Relaxed structures: amorphous Si51.5Al40.5Y8 oxynitride with 22% N

A learned potential made each cell by melting and quenching, and set its density. DFT then relaxed only the atoms.

A cell of the glass (Al13N11O38Si16Y2), relaxed in r2SCAN:
80
Lattice="9.9846 0 0 0 9.9846 0 0 0 9.9846" pbc="T T T"
O 9.923 0.771 0.045
O 0.26 3.33 0.005
O 3.476 6.577 0.043
Si 0.153 9.185 0.307
Si 5.145 0.451 0.352
Si 3.228 8.174 0.546
O 1.641 8.606 0.463
O 0.733 6.142 0.618
Si 0.379 2.062 0.912
O 3.212 4.189 0.867
O 4.59 2.016 1.072
N 8.096 5.806 1.126
O 1.957 1.759 1.218
O 6.113 9.773 1.508
Si 3.141 2.767 1.644
Al 3.764 5.749 1.728
Si 9.675 5.832 1.769
O 9.448 9.034 1.821
O 5.461 5.249 1.915
N 3.869 7.966 2.125
O 9.367 2.108 2.246
O 0.33 4.427 2.436
Si 6.944 5.588 2.425
Al 5.523 8.492 2.64
Y 7.818 0.636 3.01
O 9.646 6.773 3.088
N 2.604 5.864 3.185
O 6.694 7.116 3.165
N 2.737 3.109 3.298
Si 9.907 8.358 3.296
O 7.714 4.537 3.397
Si 1.696 4.519 3.501
Al 9.127 3.451 3.588
Al 2.752 7.63 3.618
N 1.324 8.708 4.071
O 8.625 8.904 4.169
N 6.083 9.45 4.166
O 3.866 0.849 4.336
O 8.391 2.117 4.595
Si 3.159 2.26 4.737
O 0.569 4.226 4.727
Al 7.152 8.054 4.706
O 3.935 8.187 4.963
Si 4.725 9.697 5.138
O 1.787 1.842 5.503
O 4.103 3.176 5.649
O 1.853 6.701 5.821
Al 1.147 8.436 5.918
O 6.786 7.366 6.205
Al 8.283 1.841 6.336
Al 3.392 7.296 6.443
O 6.58 4.814 6.555
Y 0.297 5.448 6.583
O 9.555 7.733 6.588
Al 5.357 3.6 6.74
O 0.371 9.982 6.739
N 4.877 0.053 6.807
O 6.562 2.237 6.782
Si 1.093 1.522 6.923
N 7.822 0.133 7.092
O 9.774 2.493 7.055
Si 6.149 6.247 7.184
O 2.503 8.66 7.163
N 4.47 6.274 7.351
Si 6.271 0.733 7.519
Si 9.082 9.069 7.454
O 2.242 1.32 8.019
Al 3.39 9.958 7.973
O 1.869 5.043 8.17
O 4.593 3.785 8.419
O 9.14 5.246 8.565
Al 3.58 5.312 8.636
O 6.809 6.376 8.697
O 9.336 8.591 9.006
N 5.978 1.226 9.12
Al 0.689 4.862 9.434
Si 7.755 5.306 9.477
Al 5.603 2.961 9.602
O 7.037 3.876 9.682
N 3.996 9.417 9.669

A cell of the glass (Al12N11O38Si16Y3), relaxed in r2SCAN:
80
Lattice="10.0218 0 0 0 10.0218 0 0 0 10.0218" pbc="T T T"
Al 9.849 1.063 0.021
O 7.034 3.62 0.121
Si 6.935 2.009 0.177
N 3.101 3.062 0.23
O 0.74 9.637 0.425
N 6.865 6.231 0.524
Al 4.6 0.122 0.623
Si 1.08 8.044 0.73
N 0.678 4.329 0.776
N 9.724 7.01 0.782
O 8.293 1.301 0.857
Si 6.731 7.836 0.996
O 5.383 8.674 1.058
N 5.719 1.54 1.26
Si 1.81 3.153 1.285
Si 6.729 4.741 1.267
O 0.907 1.778 1.422
Al 4.328 2.704 1.557
Si 9.772 5.52 1.564
O 3.373 0.711 1.655
Al 1.771 0.23 2.023
O 5.39 4.186 2.096
O 8.268 4.705 2.107
O 1.461 8.469 2.32
O 7.466 8.263 2.479
O 2.718 3.259 2.715
Y 7.199 0.625 2.793
O 0.133 5.702 3.147
O 5.673 6.593 3.311
Y 9.644 8.023 3.458
O 9.111 0.165 3.764
O 1.929 0.729 3.788
Al 9.124 4.326 3.759
O 7.822 2.571 3.978
O 0.304 3.036 4.027
Y 4.342 5.139 4.142
Si 6.439 7.746 4.095
Al 1.966 2.493 4.238
O 5.975 9.377 4.179
Al 9.408 1.615 4.724
O 7.92 7.383 4.804
O 2.578 6.119 4.928
O 1.167 8.472 5.121
O 3.269 3.032 5.24
N 8.256 4.772 5.299
Si 1.836 9.976 5.291
Si 7.382 3.344 5.441
N 5.75 3.678 5.548
O 5.498 7.513 5.638
Al 5.048 9.46 5.691
O 3.334 9.602 5.698
Si 1.619 6.99 5.885
N 0.823 1.155 5.963
Si 8.448 6.283 6.028
O 0.039 6.504 5.975
O 8.406 2.206 6.268
Si 4.512 2.832 6.259
O 5.021 1.255 6.455
Si 6.098 7.602 7.22
N 6.32 9.328 7.189
Al 9.728 1.573 7.34
O 2.208 7.242 7.324
N 7.601 6.809 7.419
O 4.094 3.193 7.758
Si 5.459 0.636 7.962
O 1.665 4.195 8.197
O 4.914 7.425 8.226
O 9.325 0.215 8.379
Al 7.684 9.696 8.463
N 6.795 1.299 8.704
O 9.186 5.147 8.749
Al 3.297 6.989 8.663
Si 3.18 3.982 8.845
O 4.254 0.285 8.931
O 9.951 2.521 8.876
Si 0.326 4.14 9.1
O 3.747 5.405 9.157
Al 8.213 6.563 9.225
O 7.648 8.431 9.714
O 2.412 7.658 10.004

A cell of the glass (Al13N11O38Si16Y2), relaxed in r2SCAN:
80
Lattice="9.9846 0 0 0 9.9846 0 0 0 9.9846" pbc="T T T"
Al 0.598 7.142 0.09
Al 2.711 8.851 0.103
O 7.034 8.423 0.21
O 6.752 1.22 0.373
N 0.672 9.253 0.391
Al 6.835 4.88 0.487
Al 5.867 9.623 0.559
O 7.682 3.489 0.944
O 1.158 3.503 1.146
Al 7.882 7.283 1.198
O 3.824 5.448 1.462
Si 7.643 2.017 1.563
N 9.237 1.429 1.707
O 9.729 7.039 1.682
Si 0.4 0.123 1.842
O 3 8.653 1.783
O 6.708 5.941 1.932
O 5.388 9.615 2.193
Si 0.491 2.553 2.296
N 1.571 1.253 2.564
Si 4.182 8.806 2.843
O 7.495 8.007 2.932
O 6.885 2.025 2.985
Si 3.569 5.867 3.009
Si 0.674 7.29 3.116
Si 6.306 6.844 3.239
N 0.651 9.019 3.245
N 4.676 7.199 3.311
N 1.959 6.236 3.424
O 0.039 3.505 3.489
Si 1.858 0.183 3.866
O 4.197 4.648 4
N 3.466 9.707 4.107
O 9.626 6.792 4.321
Si 6.802 2.253 4.6
Al 8.231 7.849 4.577
O 7.013 6.435 4.666
Y 0.718 4.845 4.89
N 5.082 2.033 5.046
O 7.028 3.805 4.99
O 5.899 9.273 5.076
Si 4.66 0.316 5.184
Si 4.245 3.586 5.25
O 7.888 1.326 5.339
O 2.556 3.245 5.325
O 1.476 0.761 5.364
Al 7.446 5.189 5.899
O 8.202 8.544 6.141
Si 1.688 2.113 6.175
O 0.24 2.819 6.276
Al 8.252 0.25 6.641
O 4.182 9.876 6.703
N 4.563 4.308 6.802
N 9.126 5.042 6.824
Y 5.926 8.39 7.098
N 6.797 6.182 7.308
O 2.589 2.025 7.547
Si 9.24 3.447 7.472
O 9.645 0.394 7.72
O 6.873 0.245 7.775
Si 5.403 5.428 7.837
O 7.795 2.83 7.873
Al 3.611 0.561 8.171
Al 3.811 3.298 8.154
Al 8.603 6.302 8.154
O 4.408 6.609 8.392
O 2.091 9.519 8.422
O 9.77 7.784 8.521
Al 6.611 1.754 8.615
O 4.823 1.944 8.58
O 0.25 3.125 8.722
Si 0.435 9.37 8.665
O 2.699 4.305 9.157
O 5.511 4.574 9.291
O 0.397 5.513 9.472
O 4.339 9.532 9.522
Si 1.09 4.104 9.664
Al 3.527 5.867 9.793
O 7.959 6.059 9.795
O 2.328 7.142 9.83

A cell of the glass (Al12N11O38Si16Y3), relaxed in r2SCAN:
80
Lattice="10.0218 0 0 0 10.0218 0 0 0 10.0218" pbc="T T T"
Al 4.497 0.775 0.029
O 1.423 7.354 0.041
N 6.335 6.988 0.114
Si 3.334 3.489 0.242
Si 6.201 3.376 0.391
Si 4.752 6.178 0.384
O 9.074 6.163 0.414
O 8.162 9.079 0.539
N 4.801 4.391 0.591
O 3.459 1.961 0.807
O 2.065 4.233 0.835
O 5.67 9.751 1.005
N 3.846 6.971 1.606
Y 9.657 0.123 1.722
O 6.935 2.706 1.717
Al 1.952 6.96 1.703
Al 9.108 6.033 2.189
N 9.745 2.731 2.261
Al 1.196 3.844 2.295
O 0.814 5.692 2.545
O 1.174 8.473 2.557
Al 6.006 0.082 2.764
Si 8.209 3.182 2.825
O 8.193 7.313 2.987
N 7.989 4.847 3.112
O 7.741 0.071 3.23
Si 4.362 7.284 3.222
O 4.862 1.299 3.506
O 2.6 3.763 3.59
O 5.647 6.351 3.587
O 4.922 8.87 3.599
Si 7.273 6.25 3.813
Al 4.034 2.818 4.104
N 2.9 7.096 4.08
Si 1.737 8.332 4.119
O 0.077 0.821 4.398
N 7.828 2.323 4.38
Si 8.461 0.728 4.605
O 2.375 9.747 4.61
Al 4.063 0.151 4.721
Y 1.86 5.404 5.206
O 0.614 7.911 5.224
O 5.376 3.338 5.27
O 3.198 1.843 5.358
O 7.498 6.517 5.413
Al 1.4 1.482 5.524
Si 6.968 2.98 5.64
N 8.29 9.849 6.071
O 1.35 3.263 6.307
O 4.711 0.148 6.385
O 7.766 4.163 6.376
O 3.511 5.235 6.486
Al 10.002 9.037 6.475
O 6.678 1.832 6.84
Si 7.445 5.711 6.812
O 0.884 0.575 6.976
O 4.426 7.727 6.953
Y 4.478 2.384 7.177
O 5.907 5.56 7.381
Si 4.411 6.175 7.428
Si 7.457 0.426 7.456
Si 4.722 9.149 7.685
Si 1.392 3.768 7.897
O 1.059 5.347 7.872
O 0.581 8.209 7.94
N 8.373 6.334 8.069
N 6.327 9.4 8.366
O 8.513 0.917 8.535
Al 0.183 1.184 8.568
O 2.975 3.398 8.561
O 0.442 2.86 8.769
Al 0.16 6.629 8.794
N 3.582 9.643 8.869
O 3.926 6.249 8.979
Al 1.811 8.889 9.16
O 5.591 2.155 9.417
Si 7.663 5.962 9.568
O 7.264 4.381 9.71
O 0.87 0.201 9.876
Si 6.713 8.753 10.001

A cell of the glass (Al12N10O38Si16Y2), relaxed in r2SCAN:
78
Lattice="9.9189 0 0 0 9.9189 0 0 0 9.9189" pbc="T T T"
N 2.816 9.358 0.097
Y 1.726 2.66 0.201
O 9.413 1.906 0.334
N 4.277 4.74 0.332
O 1.859 6.77 0.489
O 0.32 8.937 0.594
N 5.524 9.891 0.716
O 6.252 2.84 0.767
Al 0.344 5.772 0.772
Si 6.069 8.265 0.768
Si 1.776 8.4 1.012
O 4.835 7.258 1.209
O 1 4.281 1.464
Si 5.079 5.662 1.556
Al 6.116 1.385 1.67
N 6.727 5.455 1.779
Si 9.142 2.057 1.909
N 7.351 8.151 1.987
O 7.86 0.964 2.174
O 9.353 6.084 2.293
O 0.749 1.83 2.447
Si 7.747 6.536 2.512
O 8.633 3.417 2.627
O 2 8.379 2.609
O 4.481 5.124 2.995
Si 8.014 9.372 2.973
Al 0.27 4.383 3.101
O 5.434 1.97 3.176
O 9.565 9.292 3.199
Y 6.6 4.056 3.543
Si 1.081 8.868 3.891
O 2.974 2.672 4.029
O 1.688 5.057 3.955
Al 1.358 1.899 4.123
O 7.568 6.265 4.144
Al 3.445 4.556 4.298
O 7.205 9.604 4.339
O 1.7 0.293 4.539
Si 4.493 2.139 4.517
O 0.181 3.109 4.711
N 0.765 7.711 5.017
N 4.946 3.619 5.186
Al 1.515 6.167 5.331
O 4.5 0.801 5.37
O 7.58 2.002 5.618
O 3.292 5.885 5.587
Si 7.639 0.381 5.788
Al 7.511 6.298 5.936
Al 8.892 3.115 6.043
O 7.641 4.467 6.001
O 4.399 8.206 6.027
O 9.172 0.056 6.136
O 5.75 5.962 6.511
Al 9.85 8.364 6.51
Al 5.935 4.111 6.623
Si 4.279 6.716 6.607
Si 4.834 9.684 6.58
O 0.63 5.55 6.668
N 6.488 9.684 6.928
N 8.253 7.516 7
O 9.654 3.309 7.595
O 1.295 8.538 7.662
N 3.872 0.125 7.939
Si 0.382 4.73 8.008
Si 7.382 8.586 7.99
O 3.663 6.654 8.066
O 5.55 3.449 8.155
Si 2.234 9.607 8.355
O 1.235 0.987 8.632
O 1.883 4.443 8.751
O 8.281 9.632 8.802
O 6.446 7.854 9.147
O 9.504 5.501 9.18
Al 3.012 5.74 9.353
Al 9.689 0.309 9.456
Si 4.207 0.339 9.644
Si 5.09 3.351 9.686
O 3.95 2.031 9.863

A cell of the glass (Al13N11O38Si16Y2), relaxed in r2SCAN:
80
Lattice="9.9846 0 0 0 9.9846 0 0 0 9.9846" pbc="T T T"
O 1.918 5.981 0.135
O 0.072 7.799 0.148
O 3.299 3.987 0.215
Si 1.751 7.586 0.155
Al 2.724 2.33 0.347
Si 6.292 7.469 0.316
Si 6.672 3.321 0.432
O 5.816 1.799 0.724
Al 9.586 9.557 0.66
N 8.337 2.928 0.79
N 7.781 9.81 0.842
Al 4.296 5.219 1.005
O 5.862 4.387 1.369
O 8.677 5.452 1.482
O 2.469 8.049 1.483
O 0.543 0.279 1.885
O 3.143 1.52 1.88
N 6.779 7.497 1.929
Si 9.016 3.883 2.067
Al 4.879 1.391 2.358
O 0.591 3.742 2.401
Si 7.086 9.146 2.352
O 3.737 5.827 2.585
O 5.728 9.936 2.71
Al 1.852 0.658 2.896
Al 7.381 6.029 2.875
Al 2.683 7.556 3.14
O 8.156 3.832 3.447
O 8.101 9.264 3.63
O 1.305 6.65 3.823
O 2.526 9.273 3.76
O 4.779 2.267 3.855
O 8.622 6.43 4.012
N 6.095 5.402 4.099
Si 4.512 5.827 4.104
O 1.588 1.712 4.311
Y 1.502 4.131 4.315
O 3.991 7.36 4.457
Si 9.963 6.726 4.783
Al 7.225 4.232 4.911
O 3.489 4.92 5.052
Si 8.622 9.338 5.166
Si 5.075 2.109 5.413
O 9.33 0.785 5.453
O 9.761 8.201 5.469
O 6.587 2.649 5.734
Y 3.295 9.065 5.734
O 5.113 0.491 5.843
Si 0.828 1.431 5.764
O 0.339 5.504 5.814
O 0.679 3.031 6.134
O 7.342 9.135 6.179
O 4.097 2.804 6.454
O 7.969 4.434 6.499
N 1.723 0.386 6.776
Al 3.844 4.499 6.765
Al 9.646 4.272 7.03
Si 6.128 9.802 7.016
O 5.2 5.542 7.185
O 4.924 8.632 7.437
Al 7.243 2.876 7.48
O 2.453 4.68 7.787
O 8.946 2.716 7.965
N 6.623 0.924 8.2
Si 1.843 0.192 8.439
Si 6.056 5.54 8.558
O 0.057 5.126 8.711
N 6.404 3.874 8.835
N 2.537 8.483 8.837
Si 4.286 8.207 8.959
O 2.948 1.126 9.133
O 0.328 0.511 9.231
Si 1.739 4.624 9.218
N 7.316 6.605 9.182
Al 9.566 2.289 9.506
O 1.165 3.095 9.72
N 4.834 6.558 9.662
Si 6.479 0.395 9.829
Al 9.006 6.176 9.822
N 5.458 8.987 9.921
